Relaxed structures from a DFT study of N on O's site in amorphous InGaZnO4 (cooled at 270 K/ps)

They can include metastable forms and reference structures, such as a clean host or a free molecule. Learned potentials proposed many of the starting structures, and made any amorphous part.

A periodic cell (Ga24In24NO95Zn24, charge +1), relaxed in r2SCAN:
168
Lattice="13.0541 0 0 0 13.0541 0 0 0 13.0541" pbc="T T T"
O 12.395 9.879 0.096
O 11.205 4.281 0.21
O 9.755 2.004 0.327
O 4.311 11.78 0.251
In 4.732 6.734 0.505
O 9.862 11.774 0.529
O 7 10.186 0.711
O 9.55 8.231 0.828
O 4.511 8.896 0.809
Zn 3.736 3.439 1.014
O 0.306 12.239 1.048
In 2.493 12.688 0.982
O 0.004 2.359 1.118
Zn 6.845 4.575 1.081
O 2.137 10.036 1.103
Ga 11.232 2.72 1.283
Zn 9.416 0.364 1.415
O 8.838 4.874 1.411
In 8.953 10.137 1.458
Ga 0.389 10.203 1.61
Zn 6.665 1.733 1.708
O 6.391 6.356 1.688
O 3.059 1.599 1.768
O 2.949 6.934 1.772
Zn 12.369 6.999 1.816
In 5.457 11.174 1.937
O 5.659 3.356 2.003
O 0.406 5.201 2.007
Zn 9.432 6.685 1.996
Ga 3.061 8.764 2.053
O 5.772 0.175 2.482
O 0.036 8.601 2.519
O 11.054 0.631 2.593
O 8.298 1.291 2.706
In 1.439 2.518 2.696
O 2.887 4.173 2.719
Ga 12.6 12.798 2.682
Ga 2.01 5.778 2.82
O 3.284 12.045 2.841
O 11.004 3.313 3.033
Zn 9.175 4.208 3.181
O 11.063 6.454 3.176
O 10.013 10.003 3.234
O 0.047 11.095 3.33
Zn 4.114 0.74 3.388
Ga 6.71 6.45 3.474
O 6.871 10.954 3.502
Zn 4.671 3.857 3.634
O 0.761 0.656 3.773
O 8.489 6.109 3.767
O 3.403 9.01 3.782
In 12.394 4.779 3.861
O 6.364 8.123 4.092
In 11.943 9.324 4.087
Zn 1.839 12.027 4.087
In 7.085 0.041 4.162
In 9.974 1.547 4.218
O 5.242 5.635 4.304
O 1.084 6.206 4.365
O 4 2.275 4.59
O 0.763 3.241 4.601
O 9.072 12.667 4.651
Ga 9.524 10.913 4.763
O 9.119 3.368 4.883
Ga 6.723 9.737 4.877
In 4.532 7.649 5.059
In 10.025 6.521 5.192
Zn 2.339 9.67 5.296
O 5.185 12.842 5.298
Zn 13.047 1.608 5.442
O 6.903 1.885 5.41
O 0.478 8.957 5.558
O 11.193 10.922 5.638
O 11.501 5.137 5.684
O 10.891 8.355 5.692
O 8.289 10.004 5.801
O 2.39 11.506 5.842
Ga 1.287 7.253 5.862
O 5.198 9.699 5.91
O 11.24 1.426 5.985
In 2.563 3.012 5.994
Ga 7.888 3.228 6.214
O 3.214 4.984 6.221
Ga 5.36 1.367 6.259
Zn 5.07 5.011 6.319
O 2.903 8.032 6.255
Zn 4.397 11.495 6.42
Zn 10.859 12.516 6.651
O 6.818 4.573 6.767
Zn 12.148 9.582 6.839
O 1.362 1.287 6.873
O 8.949 6.924 6.908
O 5.388 6.955 7.013
Zn 9.329 8.801 6.953
Zn 1.175 12.362 7.149
O 4.213 2.409 7.247
O 9.307 0.343 7.339
In 12.522 4.825 7.392
O 0.856 6.491 7.491
Ga 10.36 1.866 7.789
O 8.928 3.106 7.813
O 1.282 3.757 7.782
O 12.379 12.218 7.823
O 6.141 0.713 7.939
In 7.243 6.403 7.855
In 5.023 8.857 7.918
Zn 2.519 5.346 7.969
O 4.806 10.928 8.231
Zn 7.814 12.939 8.325
O 11.695 3.125 8.376
Ga 1.27 2.116 8.607
O 6.991 8.463 8.702
O 12.663 9.168 8.652
O 9.703 9.702 8.691
O 2.077 11.747 8.695
In 4.809 1.71 9.132
O 3.372 8.639 9.132
O 11.964 5.75 9.237
Zn 0.157 7.215 9.267
O 10.609 0.97 9.499
Ga 8.463 3.684 9.505
Ga 8.046 9.708 9.541
In 1.716 9.898 9.499
O 7.379 11.446 9.541
Ga 12.079 12.912 9.517
O 7.489 5.222 9.57
O 2.791 2.094 9.75
O 3.173 5.389 9.749
Ga 11.238 9.775 9.696
O 0.517 0.935 9.849
Ga 5.528 11.4 9.804
Ga 11.642 4.121 9.996
Zn 3.276 7.153 10.237
O 8.013 2.078 10.413
In 2.445 12.891 10.387
O 4.686 12.953 10.447
O 11.717 11.358 10.511
O 5.249 3.002 10.666
O 9.963 3.797 10.745
N 1.05 8.265 10.792
O 12.965 3.646 11.131
O 11.088 8.549 11.101
In 3.403 3.906 11.155
O 5.338 10.131 11.193
In 10.008 1.653 11.349
Zn 7.213 6.032 11.317
O 8.249 9.145 11.336
O 2.114 11.007 11.274
Ga 6.75 2.66 11.651
O 2.273 7.998 11.672
O 9.128 6.274 11.842
O 11.843 0.706 11.958
O 6.023 7.396 11.982
Ga 9.577 8.002 12.04
In 0.579 1.879 12.103
Ga 12.712 8.393 12.079
Ga 6.561 9.178 12.242
Zn 5.175 0.093 12.327
O 2.239 0.672 12.263
O 7.537 4.197 12.312
In 3.456 9.927 12.322
In 11.743 11.801 12.608
O 2.003 3.62 12.692
Ga 9.479 4.639 12.663
O 4.475 4.809 12.815
O 6.442 1.338 12.855
In 0.195 4.807 12.933
O 12.607 6.817 12.974

A periodic cell (Ga24In24NO95Zn24, charge +1), relaxed in HSE06:
168
Lattice="13.0541 0 0 0 13.0541 0 0 0 13.0541" pbc="T T T"
O 12.431 9.901 0.061
O 11.201 4.309 0.216
O 9.798 2.013 0.334
O 4.311 11.79 0.272
In 4.734 6.742 0.507
O 9.884 11.776 0.521
O 7.015 10.198 0.72
O 9.556 8.238 0.826
O 4.516 8.9 0.796
Zn 3.715 3.455 0.974
In 2.484 12.7 0.982
O 0.023 2.379 1.147
Zn 6.84 4.585 1.085
O 2.135 10.029 1.107
O 0.305 12.241 1.057
Ga 11.257 2.758 1.287
Zn 9.453 0.378 1.417
O 8.828 4.882 1.413
In 8.978 10.146 1.43
Ga 0.386 10.21 1.603
O 3.042 1.61 1.703
Zn 6.659 1.738 1.713
O 6.371 6.357 1.701
O 2.949 6.959 1.758
Zn 12.336 7.008 1.799
In 5.479 11.205 1.929
O 5.651 3.363 1.994
O 0.372 5.241 1.979
Zn 9.408 6.693 2.005
Ga 3.082 8.777 2.051
O 5.765 0.188 2.505
O 13.014 8.627 2.5
O 11.053 0.609 2.635
O 2.854 4.213 2.636
O 8.293 1.269 2.705
In 1.49 2.511 2.742
Ga 12.61 12.806 2.689
Ga 1.979 5.803 2.769
O 3.27 12.074 2.835
O 11.003 3.317 3.036
Zn 9.2 4.23 3.189
O 11.039 6.429 3.17
O 9.99 10.035 3.224
O 0.054 11.099 3.328
Zn 4.097 0.77 3.351
Ga 6.698 6.454 3.483
O 6.835 10.967 3.509
Zn 4.606 3.885 3.594
O 0.764 0.659 3.78
O 8.473 6.114 3.78
O 3.411 9.024 3.776
In 12.397 4.777 3.85
O 6.354 8.127 4.088
In 11.92 9.363 4.078
Zn 1.839 12.035 4.092
In 7.082 0.044 4.164
In 9.961 1.538 4.219
O 5.223 5.646 4.302
O 1.08 6.195 4.334
O 3.799 2.314 4.447
O 0.743 3.254 4.589
O 9.051 12.674 4.677
Ga 9.505 10.922 4.763
O 9.107 3.347 4.873
Ga 6.708 9.741 4.869
In 4.533 7.668 5.056
In 10.032 6.529 5.184
Zn 2.31 9.636 5.285
Zn 13.037 1.636 5.436
O 5.256 12.806 5.371
O 6.918 1.862 5.462
O 0.454 8.93 5.535
O 11.177 10.918 5.628
O 11.515 5.163 5.674
O 10.864 8.371 5.662
Ga 1.26 7.228 5.832
O 8.273 10 5.785
O 2.381 11.473 5.839
O 5.195 9.677 5.918
O 11.228 1.428 5.981
In 2.595 2.936 6.023
Ga 7.899 3.233 6.219
O 2.882 7.981 6.21
O 3.249 4.881 6.267
Zn 5.094 5.042 6.299
Ga 5.519 1.22 6.433
Zn 4.364 11.451 6.413
Zn 10.884 12.522 6.638
O 6.833 4.577 6.764
Zn 12.133 9.548 6.823
O 1.348 1.285 6.876
O 8.951 6.921 6.895
Zn 9.305 8.803 6.946
O 5.417 6.969 7.004
O 4.222 2.221 7.233
Zn 1.188 12.361 7.165
O 9.341 0.319 7.383
In 12.51 4.815 7.384
O 0.844 6.472 7.465
Ga 10.358 1.862 7.796
O 8.92 3.092 7.824
O 1.254 3.738 7.786
In 7.26 6.391 7.848
O 12.387 12.224 7.825
In 5.07 8.858 7.925
Zn 2.49 5.321 7.961
O 6.234 0.717 8.105
O 4.859 10.923 8.231
O 11.671 3.139 8.371
Zn 7.909 12.917 8.451
Ga 1.266 2.106 8.612
O 12.649 9.171 8.642
O 7.011 8.449 8.714
O 9.698 9.693 8.697
O 2.095 11.731 8.701
O 3.389 8.635 9.084
In 4.784 1.695 9.178
O 11.975 5.743 9.224
Zn 0.145 7.229 9.237
O 10.621 0.989 9.521
Ga 8.47 3.681 9.514
In 1.75 9.886 9.496
Ga 12.074 12.915 9.511
O 7.499 5.22 9.562
Ga 8.057 9.689 9.565
O 7.392 11.422 9.606
O 3.184 5.395 9.73
Ga 11.239 9.782 9.691
O 0.521 0.92 9.837
O 2.783 2.103 9.753
Ga 5.534 11.398 9.819
Ga 11.639 4.127 9.989
Zn 3.29 7.163 10.209
O 8.04 2.088 10.445
In 2.42 12.879 10.391
O 11.699 11.369 10.505
O 4.66 12.936 10.457
O 5.241 2.99 10.688
O 9.968 3.81 10.747
N 1.068 8.272 10.772
In 3.407 3.935 11.138
O 11.091 8.559 11.099
O 12.924 3.633 11.153
O 5.336 10.134 11.211
Zn 7.221 6.036 11.311
O 2.143 10.99 11.261
In 10.046 1.683 11.364
O 8.25 9.134 11.353
O 2.269 8.008 11.624
Ga 6.758 2.66 11.659
O 9.13 6.281 11.847
O 11.863 0.712 11.969
O 6.032 7.401 11.998
Ga 9.59 8.002 12.042
In 0.583 1.897 12.138
Ga 12.728 8.406 12.056
Zn 5.168 0.098 12.326
O 2.199 0.645 12.254
O 7.535 4.2 12.315
Ga 6.56 9.182 12.257
In 3.461 9.939 12.338
O 1.989 3.646 12.642
In 11.754 11.81 12.598
Ga 9.474 4.653 12.672
O 4.453 4.842 12.792
O 6.44 1.338 12.857
In 0.186 4.827 12.918
O 12.618 6.834 12.95

A periodic cell (Ga24In24NO95Zn24, net moment 1 μB), relaxed in r2SCAN:
168
Lattice="13.0541 0 0 0 13.0541 0 0 0 13.0541" pbc="T T T"
O 11.217 4.247 0.224
O 9.759 2.01 0.325
O 4.356 11.826 0.268
In 4.667 6.827 0.393
O 9.979 11.784 0.502
O 7.185 10.287 0.644
O 9.641 8.198 0.788
Zn 3.74 3.427 0.959
Zn 6.72 4.606 0.998
O 0.321 12.215 1.044
In 2.522 12.656 1
O 0.073 2.39 1.164
O 4.731 9.198 1.193
O 2.194 10.054 1.151
Ga 11.282 2.668 1.29
Zn 9.439 0.353 1.382
O 8.778 4.888 1.383
In 9.1 10.126 1.382
Ga 0.428 10.179 1.574
O 3.102 1.595 1.671
Zn 6.639 1.716 1.722
O 6.261 6.344 1.686
Zn 12.305 7.006 1.739
O 3.063 7.038 1.913
In 5.563 11.074 1.902
O 5.664 3.339 2.038
O 0.39 5.287 1.963
Zn 9.39 6.677 1.974
Ga 3.167 8.866 2.178
O 5.775 0.12 2.497
O 13.03 8.598 2.457
O 11.082 0.658 2.551
O 2.857 4.244 2.601
O 8.297 1.239 2.681
Ga 12.617 12.792 2.668
In 1.59 2.481 2.805
Ga 2 5.853 2.766
O 3.228 12.074 2.889
O 10.966 3.314 3.011
Zn 9.132 4.212 3.134
O 11.033 6.44 3.135
O 10.02 9.976 3.211
O 0.043 11.079 3.315
Zn 4.121 0.707 3.385
Ga 6.637 6.439 3.449
Zn 4.576 3.883 3.59
O 6.9 10.923 3.553
O 8.435 6.12 3.732
O 0.747 0.639 3.797
In 12.395 4.767 3.799
O 3.362 9.051 3.934
In 11.939 9.312 4.05
O 6.317 8.093 4.136
Zn 1.806 11.989 4.126
In 9.967 1.56 4.171
In 7.101 13.047 4.15
O 5.21 5.601 4.344
O 1.068 6.195 4.334
O 3.642 2.305 4.371
O 0.723 3.257 4.614
O 9.105 12.652 4.637
Ga 9.49 10.877 4.726
O 9.063 3.362 4.832
Ga 6.701 9.701 4.915
In 10.003 6.498 5.139
In 4.495 7.632 5.117
Zn 13.031 1.613 5.43
Zn 2.305 9.656 5.43
O 5.226 12.776 5.36
O 6.927 1.817 5.457
O 0.449 8.949 5.54
O 11.455 5.084 5.618
O 10.876 8.332 5.641
O 11.17 10.912 5.587
Ga 1.236 7.233 5.824
O 8.29 9.976 5.804
O 11.212 1.433 5.947
O 2.384 11.505 5.893
O 5.214 9.651 6.007
In 2.565 2.959 6.055
Ga 7.897 3.211 6.21
O 3.227 4.918 6.306
Zn 5.079 4.988 6.331
O 2.849 7.965 6.321
Ga 5.53 1.176 6.435
Zn 4.383 11.422 6.461
Zn 10.821 12.525 6.558
O 6.814 4.522 6.805
Zn 12.106 9.626 6.785
O 1.317 1.28 6.896
O 8.946 6.898 6.875
Zn 9.347 8.768 6.926
O 5.395 6.919 7.04
O 4.247 2.238 7.189
Zn 1.147 12.366 7.161
O 9.29 0.347 7.311
In 12.494 4.714 7.301
O 0.754 6.429 7.406
Ga 10.364 1.832 7.781
O 8.967 3.109 7.8
O 1.275 3.743 7.796
O 12.328 12.219 7.758
In 7.259 6.375 7.852
Zn 2.466 5.402 7.999
In 5.013 8.783 8.021
O 6.204 0.651 8.107
O 4.745 10.875 8.311
O 11.757 3.006 8.37
Zn 7.926 12.934 8.454
Ga 1.213 2.111 8.639
O 12.605 9.168 8.564
O 9.716 9.711 8.641
O 7.011 8.427 8.729
O 1.979 11.696 8.722
O 11.821 5.668 9.095
Zn 12.984 7.189 9.071
In 4.746 1.679 9.16
O 3.345 8.488 9.159
O 10.562 0.899 9.502
Ga 8.482 3.666 9.5
Ga 8.08 9.687 9.517
In 1.794 9.815 9.496
Ga 12.07 12.888 9.46
O 7.528 5.216 9.573
O 7.411 11.422 9.553
Ga 11.239 9.775 9.668
O 0.501 0.885 9.848
O 2.759 2.091 9.754
O 2.972 5.472 9.815
Ga 5.558 11.403 9.827
Ga 11.649 4.078 9.96
O 8.016 2.055 10.398
In 2.418 12.799 10.409
Zn 2.89 7.215 10.519
N 0.901 8.104 10.509
O 11.743 11.353 10.479
O 4.663 12.939 10.459
O 5.257 3.031 10.612
O 9.984 3.744 10.724
O 11.142 8.528 11.046
O 12.965 3.633 11.109
In 3.431 3.976 11.129
O 5.477 10.158 11.235
Zn 7.295 6.049 11.317
O 8.398 9.16 11.296
O 2.255 10.865 11.268
In 10.03 1.634 11.356
Ga 6.747 2.673 11.618
O 9.232 6.223 11.808
O 11.868 0.737 12.001
Ga 9.667 7.95 12.001
Ga 12.803 8.352 11.982
In 0.618 1.891 12.134
O 6.274 7.438 12.128
O 3.287 7.851 12.223
Ga 6.743 9.215 12.232
Zn 5.17 0.13 12.334
O 2.191 0.584 12.256
O 7.554 4.192 12.283
In 3.643 9.914 12.429
O 2.022 3.627 12.645
In 11.84 11.802 12.566
Ga 9.487 4.597 12.687
O 6.432 1.378 12.849
O 4.553 4.785 12.805
In 0.201 4.781 12.929
O 12.631 6.801 12.904
O 12.524 9.861 13.038

A periodic cell (Ga24In24NO95Zn24, net moment 1 μB), relaxed in HSE06:
168
Lattice="13.0541 0 0 0 13.0541 0 0 0 13.0541" pbc="T T T"
O 11.21 4.289 0.223
O 9.797 2.014 0.321
O 4.353 11.842 0.293
In 4.668 6.819 0.394
O 9.987 11.784 0.496
O 7.198 10.284 0.654
O 9.629 8.207 0.787
Zn 3.729 3.44 0.957
Zn 6.73 4.61 1.013
In 2.513 12.671 1.001
O 0.313 12.213 1.053
O 0.058 2.392 1.16
O 4.737 9.227 1.22
O 2.188 10.029 1.162
Ga 11.283 2.72 1.283
Zn 9.47 0.365 1.388
O 8.776 4.887 1.384
In 9.114 10.135 1.372
Ga 0.426 10.188 1.573
O 3.071 1.609 1.662
Zn 6.64 1.706 1.723
O 6.245 6.341 1.695
Zn 12.31 7.001 1.737
O 0.387 5.285 1.945
O 3.065 7.038 1.907
In 5.581 11.086 1.897
O 5.662 3.336 2.026
Zn 9.379 6.679 1.976
Ga 3.178 8.862 2.187
O 12.964 8.624 2.441
O 5.768 0.121 2.511
O 11.071 0.625 2.598
O 2.844 4.238 2.593
O 8.295 1.224 2.683
Ga 1.997 5.848 2.743
Ga 12.616 12.79 2.677
In 1.569 2.485 2.797
O 3.193 12.104 2.883
O 10.973 3.314 3.011
Zn 9.156 4.222 3.144
O 11.021 6.408 3.122
O 10.004 10.015 3.206
O 0.047 11.082 3.32
Zn 4.104 0.729 3.351
Ga 6.629 6.446 3.454
Zn 4.57 3.888 3.576
O 6.877 10.933 3.556
O 8.427 6.123 3.738
O 0.739 0.649 3.795
In 12.398 4.767 3.794
O 3.355 9.042 3.939
In 11.918 9.346 4.041
O 6.307 8.096 4.136
Zn 1.798 12.005 4.141
In 9.953 1.541 4.179
In 7.086 13.049 4.158
O 5.2 5.613 4.341
O 1.069 6.181 4.308
O 3.65 2.311 4.372
O 0.721 3.257 4.597
Ga 9.477 10.89 4.734
O 9.071 12.656 4.662
O 9.061 3.339 4.83
Ga 6.691 9.706 4.903
In 10.008 6.501 5.13
In 4.495 7.647 5.119
Zn 13.028 1.623 5.431
Zn 2.275 9.628 5.427
O 5.256 12.759 5.394
O 6.919 1.817 5.468
O 0.427 8.91 5.516
O 11.471 5.108 5.611
O 10.84 8.343 5.599
O 11.155 10.905 5.592
Ga 1.228 7.205 5.803
O 8.276 9.972 5.79
O 11.206 1.429 5.944
O 2.371 11.477 5.899
O 5.213 9.645 6.005
In 2.583 2.933 6.055
Ga 7.894 3.208 6.206
O 3.238 4.869 6.333
Zn 5.085 5.015 6.321
O 2.837 7.93 6.299
Ga 5.544 1.16 6.457
Zn 4.371 11.409 6.458
Zn 10.849 12.522 6.571
O 6.822 4.529 6.79
Zn 12.083 9.565 6.764
O 1.335 1.275 6.886
O 8.948 6.889 6.862
Zn 9.319 8.766 6.92
O 5.42 6.933 7.029
O 4.234 2.184 7.205
Zn 1.164 12.356 7.191
O 9.315 0.319 7.344
In 12.479 4.711 7.301
O 0.749 6.407 7.386
Ga 10.352 1.827 7.783
O 8.939 3.085 7.805
O 1.248 3.722 7.798
In 7.272 6.361 7.837
O 12.346 12.254 7.774
Zn 2.439 5.372 8.003
In 5.063 8.792 8.006
O 6.221 0.668 8.131
O 4.768 10.865 8.314
O 11.711 3.033 8.356
O 12.556 9.152 8.547
Zn 7.927 12.917 8.459
Ga 1.248 2.092 8.63
O 9.702 9.705 8.643
O 7.027 8.415 8.73
O 1.996 11.681 8.753
Zn 12.982 7.197 9.044
O 11.831 5.666 9.091
O 3.402 8.482 9.142
In 4.756 1.673 9.172
O 10.577 0.927 9.515
Ga 8.48 3.662 9.502
Ga 8.08 9.682 9.525
In 1.884 9.809 9.531
Ga 12.07 12.903 9.475
O 7.527 5.213 9.56
O 7.402 11.408 9.561
Ga 11.232 9.781 9.66
O 0.515 0.888 9.838
O 2.774 2.077 9.756
O 3.01 5.45 9.807
Ga 5.554 11.393 9.84
Ga 11.638 4.082 9.95
O 8.03 2.068 10.422
In 2.421 12.803 10.424
Zn 3.123 7.187 10.501
N 0.856 8.175 10.474
O 11.724 11.36 10.475
O 4.662 12.932 10.46
O 5.252 3.009 10.632
O 9.979 3.758 10.724
O 12.924 3.627 11.125
In 3.431 3.964 11.128
O 11.122 8.551 11.058
Zn 7.295 6.05 11.306
O 8.383 9.159 11.3
O 5.48 10.171 11.264
O 2.317 10.87 11.278
In 10.047 1.656 11.357
Ga 6.752 2.672 11.629
O 9.223 6.237 11.808
O 11.877 0.728 11.977
Ga 9.654 7.961 12.003
Ga 12.784 8.376 11.977
In 0.603 1.899 12.139
O 6.277 7.438 12.137
O 3.33 7.862 12.218
Ga 6.741 9.214 12.246
Zn 5.189 0.113 12.329
O 2.15 0.573 12.259
O 7.548 4.198 12.287
In 3.658 9.916 12.469
O 1.999 3.635 12.615
In 11.835 11.808 12.56
Ga 9.478 4.617 12.684
O 6.443 1.369 12.848
O 4.524 4.794 12.793
In 0.196 4.799 12.907
O 12.676 6.821 12.893
O 12.541 9.886 13.025

A periodic cell (Ga24In24NO95Zn24, charge -1), relaxed in r2SCAN:
168
Lattice="13.0541 0 0 0 13.0541 0 0 0 13.0541" pbc="T T T"
O 11.234 4.22 0.213
O 9.768 2.002 0.327
O 4.361 11.824 0.265
In 4.715 6.813 0.413
O 9.999 11.79 0.474
O 7.197 10.316 0.64
O 9.623 8.195 0.786
Zn 3.735 3.418 0.963
Zn 6.725 4.588 0.999
O 0.337 12.21 1.027
In 2.526 12.643 0.986
O 0.09 2.356 1.177
O 4.763 9.223 1.241
O 2.21 10.041 1.165
Ga 11.303 2.651 1.286
In 9.115 10.135 1.35
Zn 9.451 0.342 1.375
O 8.792 4.882 1.38
Ga 0.437 10.156 1.544
O 3.106 1.594 1.666
Zn 6.647 1.711 1.725
O 6.288 6.324 1.709
Zn 12.271 7.004 1.714
O 0.392 5.3 1.945
In 5.571 11.086 1.905
Zn 9.366 6.68 1.97
O 3.105 7.031 1.962
O 5.683 3.333 2.068
Ga 3.195 8.865 2.194
O 13.021 8.583 2.433
O 5.776 0.126 2.508
O 11.089 0.643 2.547
O 2.852 4.24 2.602
O 8.306 1.224 2.676
Ga 12.631 12.785 2.652
In 1.597 2.47 2.818
Ga 1.998 5.856 2.762
O 3.224 12.086 2.888
O 10.976 3.304 3.005
Zn 9.149 4.214 3.13
O 11.02 6.425 3.123
O 10.019 9.996 3.184
O 0.053 11.068 3.29
Zn 4.116 0.713 3.383
Ga 6.631 6.429 3.476
Zn 4.57 3.885 3.596
O 6.896 10.931 3.57
O 8.431 6.113 3.738
O 0.744 0.628 3.804
In 12.4 4.769 3.79
O 3.355 9.061 3.955
In 11.935 9.315 4.016
Zn 1.806 11.973 4.123
In 9.974 1.559 4.162
O 6.315 8.089 4.15
In 7.102 13.05 4.161
O 1.067 6.182 4.335
O 3.622 2.307 4.37
O 5.201 5.598 4.361
O 0.716 3.251 4.62
O 9.104 12.656 4.647
Ga 9.484 10.876 4.708
O 9.063 3.359 4.824
Ga 6.693 9.702 4.926
In 10 6.5 5.136
In 4.486 7.643 5.136
Zn 13.039 1.599 5.447
Zn 2.285 9.653 5.45
O 5.233 12.781 5.373
O 6.925 1.827 5.455
O 0.435 8.934 5.505
O 11.172 10.932 5.549
O 11.452 5.086 5.607
O 10.839 8.352 5.589
Ga 1.223 7.227 5.828
O 8.291 9.98 5.796
O 11.208 1.444 5.936
O 2.385 11.506 5.896
O 5.211 9.645 6.021
In 2.563 2.97 6.067
Ga 7.899 3.22 6.207
O 3.223 4.926 6.329
O 2.833 7.963 6.339
Ga 5.539 1.181 6.449
Zn 5.074 4.998 6.353
Zn 4.384 11.418 6.46
Zn 10.807 12.53 6.54
Zn 12.076 9.631 6.737
O 6.822 4.537 6.8
O 1.336 1.28 6.905
O 8.945 6.907 6.875
Zn 9.345 8.779 6.931
O 5.392 6.927 7.046
O 4.25 2.241 7.19
Zn 1.161 12.355 7.184
O 9.287 0.352 7.316
In 12.493 4.724 7.295
O 0.741 6.429 7.408
O 12.329 12.297 7.726
Ga 10.369 1.832 7.776
O 8.97 3.111 7.796
O 1.272 3.749 7.805
In 7.256 6.392 7.858
Zn 2.456 5.423 8.031
O 6.223 0.688 8.121
In 4.98 8.785 8.059
O 4.78 10.904 8.3
O 11.761 3.002 8.358
O 12.535 9.195 8.485
Zn 7.934 12.947 8.48
Ga 1.222 2.117 8.648
O 9.684 9.737 8.631
O 7 8.434 8.739
O 1.941 11.639 8.752
O 11.784 5.668 9.07
Zn 12.961 7.204 9.111
In 4.735 1.682 9.168
O 3.373 8.532 9.247
Ga 12.077 12.898 9.445
O 10.566 0.907 9.503
Ga 8.488 3.661 9.5
Ga 8.068 9.698 9.525
O 7.54 5.217 9.57
In 1.707 9.752 9.556
Ga 11.231 9.776 9.638
O 7.413 11.441 9.577
O 2.761 2.111 9.76
O 3.048 5.488 9.816
Ga 5.558 11.405 9.838
O 0.511 0.885 9.852
Ga 11.648 4.084 9.944
O 8.027 2.05 10.401
In 2.409 12.758 10.416
N 0.922 8.026 10.522
O 11.739 11.363 10.453
O 4.652 12.939 10.458
O 5.269 3.026 10.617
Zn 2.751 7.223 10.591
O 9.991 3.739 10.721
O 11.113 8.562 11.04
O 12.969 3.64 11.091
In 3.455 4.002 11.132
O 5.491 10.165 11.245
Zn 7.323 6.049 11.314
O 8.399 9.173 11.3
O 2.237 10.859 11.316
In 10.05 1.633 11.36
Ga 6.758 2.668 11.62
O 9.259 6.217 11.804
Ga 12.818 8.334 11.917
O 11.889 0.743 12.01
Ga 9.671 7.953 11.996
In 0.639 1.907 12.132
O 2.219 0.601 12.247
O 6.351 7.431 12.175
Ga 6.754 9.221 12.242
Zn 5.153 0.14 12.333
O 7.571 4.185 12.284
O 3.396 7.831 12.276
In 3.653 9.881 12.426
In 11.865 11.79 12.537
O 2.019 3.656 12.639
Ga 9.505 4.593 12.687
O 4.59 4.753 12.834
O 6.429 1.377 12.853
In 0.199 4.819 12.894
O 12.544 6.8 12.883
O 12.532 9.848 13.015
